Relaxed point defects in KGe3P3 (Pmc21)

Each is one defect in a periodic cell, named by the atoms that it adds and removes. Nearby atoms may have rearranged, and its site needn't be the most stable one. Unless it was free, the lattice is the bulk crystal's, which may come from another functional.

One K vacancy (Ge60K19P60, charge -1), relaxed in r2SCAN:
139
Lattice="-7.3033 9.19 10.7284 -7.3033 9.19 -10.7284 -10.9549 -9.19 10.7284" pbc="T T T"
P -9.126 10.727 -6.132
P -9.129 5.192 -5.531
P -5.48 5.195 -5.531
K -10.949 8.066 -5.413
K -7.304 8.073 -5.413
P -14.615 2.743 -3.062
P -10.958 2.713 -3.059
P -7.304 2.694 -3.064
P -3.642 2.71 -3.072
P -10.948 11.936 -3.047
Ge -10.933 7.011 -2.21
Ge -7.303 6.989 -2.231
Ge -14.592 7.064 -2.203
Ge -7.302 4.539 -1.584
Ge -14.607 4.595 -1.587
Ge -10.951 4.557 -1.579
Ge -3.651 4.554 -1.589
P -9.098 7.613 -0.8
P -12.746 7.672 -0.78
P -9.13 3.94 -0.169
P -5.472 3.939 -0.175
P -16.434 3.992 -0.179
P -12.789 3.976 -0.173
P -12.764 13.158 -0.161
K -14.611 1.115 -0.065
K -10.956 1.108 -0.056
K -7.296 1.097 -0.053
K -3.64 1.101 -0.062
K -14.519 10.296 -0.05
K -10.536 10.3 -0.03
Ge -9.119 6.03 0.884
Ge -5.487 6.029 0.879
Ge -16.434 6.07 0.892
Ge -12.773 6.061 0.887
Ge -12.782 15.242 0.899
P -10.945 6.434 2.3
P -7.301 6.422 2.306
P -18.266 6.453 2.297
P -14.601 6.451 2.3
P -14.608 15.629 2.312
Ge -14.611 11.321 3.147
Ge -10.968 11.332 3.143
Ge -18.256 2.141 3.157
Ge -14.612 2.137 3.158
Ge -10.959 2.132 3.16
Ge -7.3 2.124 3.161
Ge -3.649 2.133 3.156
Ge -18.257 11.326 3.151
Ge -18.261 4.607 3.776
Ge -14.609 4.602 3.776
Ge -10.953 4.594 3.782
Ge -7.302 4.585 3.783
Ge -3.654 4.596 3.779
Ge -18.258 13.786 3.786
Ge -14.606 13.779 3.787
Ge -10.96 13.792 3.779
P -9.115 10.721 4.545
P -16.434 1.533 4.598
P -12.787 1.53 4.597
P -9.132 1.521 4.596
P -5.471 1.52 4.597
P -16.434 10.703 4.581
P -12.785 10.706 4.58
P -12.777 -3.993 5.177
P -9.135 -3.989 5.177
P -5.476 -3.986 5.192
P -20.087 5.206 5.186
P -16.434 5.205 5.186
P -12.781 5.206 5.185
P -9.127 5.196 5.191
P -5.478 5.198 5.19
K -14.61 -1.123 5.316
K -10.961 -1.124 5.312
K -7.306 -1.124 5.311
K -18.263 8.068 5.309
K -14.61 8.068 5.311
K -10.946 8.076 5.3
K -7.303 8.076 5.285
Ge -20.067 3.14 6.282
Ge -16.448 3.138 6.28
Ge -12.788 3.137 6.274
Ge -9.131 3.126 6.273
Ge -5.472 3.127 6.273
Ge -20.085 12.317 6.265
Ge -16.433 12.298 6.263
Ge -12.781 12.301 6.261
P -10.954 -6.448 7.666
P -18.256 2.716 7.702
P -14.614 2.745 7.683
P -10.961 2.733 7.679
P -7.301 2.728 7.679
Ge -14.63 -2.18 8.511
Ge -10.973 -2.124 8.524
Ge -21.913 7.046 8.512
Ge -18.261 7.029 8.51
Ge -14.602 7.044 8.516
Ge -10.954 7.03 8.517
Ge -7.302 7.029 8.512
Ge -10.958 -4.595 9.14
Ge -21.894 4.59 9.166
Ge -18.259 4.569 9.173
Ge -14.621 4.589 9.167
Ge -10.963 4.572 9.164
Ge -7.292 4.57 9.16
P -16.461 -1.577 9.926
P -12.82 -1.518 9.946
P -9.131 -1.513 9.95
P -9.126 7.645 9.948
P -23.741 7.656 9.948
P -20.086 7.68 9.933
P -16.434 7.677 9.932
P -12.775 7.654 9.952
P -12.774 -5.214 10.554
P -20.074 4.011 10.592
P -16.443 4.009 10.589
P -12.797 3.968 10.569
P -9.127 3.966 10.563
K -10.955 -8.078 10.665
K -15.021 1.107 10.703
K -11.037 1.105 10.678
Ge -12.791 -3.128 11.614
Ge -9.129 6.045 11.629
Ge -20.085 6.095 11.627
Ge -16.436 6.092 11.625
Ge -12.782 6.05 11.631
P -14.619 -2.754 13.025
P -10.953 6.444 13.039
P -21.919 6.462 13.041
P -18.259 6.479 13.044
P -14.603 6.461 13.04
Ge -18.254 2.126 13.775
Ge -14.592 2.142 13.873
Ge -18.259 4.591 14.48
Ge -14.606 4.603 14.506
P -16.442 1.533 15.278
P -12.777 1.526 15.317
K -14.618 -1.113 16.025
Ge -20.077 3.116 16.968
Ge -16.438 3.121 16.97
